Relaxed surfaces of Ge7Se7P16 (Pm)

Miller indices refer to the conventional cell with roughly a = 4.5 Å, b = 26.4 Å, c = 11.2 Å, beta = 90.1°. A slab's termination, or an adsorbate's site, needn't be the most stable one. Unless it was free, the lattice is the bulk crystal's, which may come from another functional.

A (001) slab (14 Ge, 32 P and 14 Se atoms), relaxed in r2SCAN+rVV10 with the first 30 atoms held:
60
Lattice="4.5076 0 0 0 26.3807 0 0 0 21.8358" pbc="T T F"
P 3.871 0 9.079
P 0.849 1.641 9.083
P 3.909 3.31 9.079
P 0.919 4.924 9.077
P 3.995 6.605 9.079
P 1.008 8.218 9.072
P 4.075 9.894 9.081
P 1.063 11.53 9.07
P 4.105 13.19 9.083
P 1.063 14.851 9.07
P 4.075 16.486 9.081
P 1.008 18.163 9.072
P 3.995 19.776 9.079
P 0.919 21.457 9.077
P 3.909 23.071 9.079
P 0.849 24.74 9.083
Ge 4.071 0 12.258
Ge 4.043 3.774 12.267
Ge 3.969 7.556 12.273
Ge 3.903 11.318 12.263
Ge 3.903 15.062 12.263
Ge 3.969 18.825 12.273
Ge 4.043 22.607 12.267
Se 2.342 1.879 12.372
Se 2.286 5.645 12.374
Se 2.205 9.418 12.39
Se 2.166 13.19 12.402
Se 2.205 16.962 12.39
Se 2.286 20.736 12.374
Se 2.342 24.501 12.372
P 3.089 0 6.968
P 1.632 1.653 6.971
P 3.124 3.28 6.968
P 1.694 4.955 6.965
P 3.204 6.57 6.971
P 1.778 8.25 6.963
P 3.278 9.875 6.977
P 1.833 11.543 6.965
P 3.307 13.19 6.981
P 1.833 14.838 6.965
P 3.278 16.506 6.977
P 1.778 18.131 6.963
P 3.204 19.81 6.971
P 1.694 21.426 6.965
P 3.124 23.101 6.968
P 1.632 24.728 6.971
Se 0.109 0 14.749
Se 4.461 11.303 14.74
Se 4.461 15.078 14.74
Se 0.08 3.761 14.753
Se 0.012 7.529 14.752
Se 0.012 18.852 14.752
Se 0.08 22.62 14.753
Ge 1.827 1.888 14.86
Ge 1.775 5.667 14.857
Ge 1.704 9.437 14.867
Ge 1.671 13.19 14.875
Ge 1.704 16.944 14.867
Ge 1.775 20.714 14.857
Ge 1.827 24.492 14.86
